Ir5Zn3 (Cmmm)

Ir5Zn3 was modelled from Pt5Zn3 (Cmmm; itself a constructed crystal) by replacing Pt by Ir.

PBEsol: plane-wave DFT (VASP), gave the structure
HSE06: hybrid DFT (VASP), at the PBEsol geometry
MACE-MPA-0: machine-learned potential, relaxed for itself
r2SCAN: meta-GGA DFT (VASP), relaxed for itself

Computing times, on virtual CPUs of a shared AMD EPYC server
Method | k-points | One run
PBEsol (VASP) | 7×7×10 | 3 min on 1 CPU
r2SCAN (VASP) | 7×7×10 | 2.1 min on 8 CPUs
MS0 (VASP) | 7×7×10 | 3.7 min on 4 CPUs
HSE06 (VASP) | 6×6×8 | 46 min on 16 CPUs
MACE-MPA-0 | n/a | under 1 s on 1 CPU
One run is the wall time to compute the 8-atom cell from scratch, at fixed geometry with those k-points, plus any analysis of its bands, orbitals and charges, which differs between methods. HSE06 (VASP) takes its exact exchange from every second k-point along each axis.

HSE06 tends to make a metal's bands too wide and its moments too large, so a GGA is often nearer to measurement. The density of states is a broadened average over interpolated bands, and can be 20% or more from the value at the Fermi level itself.

data_Ir5Zn3
_symmetry_space_group_name_H-M 'Cmmm'
_symmetry_Int_Tables_number 65
_cell_length_a 7.399
_cell_length_b 7.821
_cell_length_c 3.831
_cell_angle_alpha 90
_cell_angle_beta 90
_cell_angle_gamma 90
loop_
_atom_site_label
_atom_site_fract_x
_atom_site_fract_y
_atom_site_fract_z
Zn1 0 0.5 0
Zn2 0 0.2513 0.5
Ir1 0 0 0
Ir2 0.25 0.25 0
Ir3 0.248 0 0.5

At 0 K, MACE-MPA-0 finds no imaginary vibration in a supercell of 64 atoms. In PBEsol it is unstable against its elements.

Method | Formation energy (eV/atom) | Volume per atom (Å³) | Bulk modulus (GPa) | Density of states at E_F (states/eV per atom)
PBEsol | 0.035 | 13.86 | n/a | 1.01
HSE06 | n/a | n/a | n/a | 0.57
MACE-MPA-0 | −0.020 | 14.30 | 229 | n/a
r2SCAN | −0.017 | 14.06 | n/a | 0.94

It has no band gap in PBEsol, and the states at the Fermi level are mainly Ir d. It has none in HSE06 either. Local-orbital vdW-DF2 in the program SIESTA disagrees on the volume per atom, giving 15.56 Å³.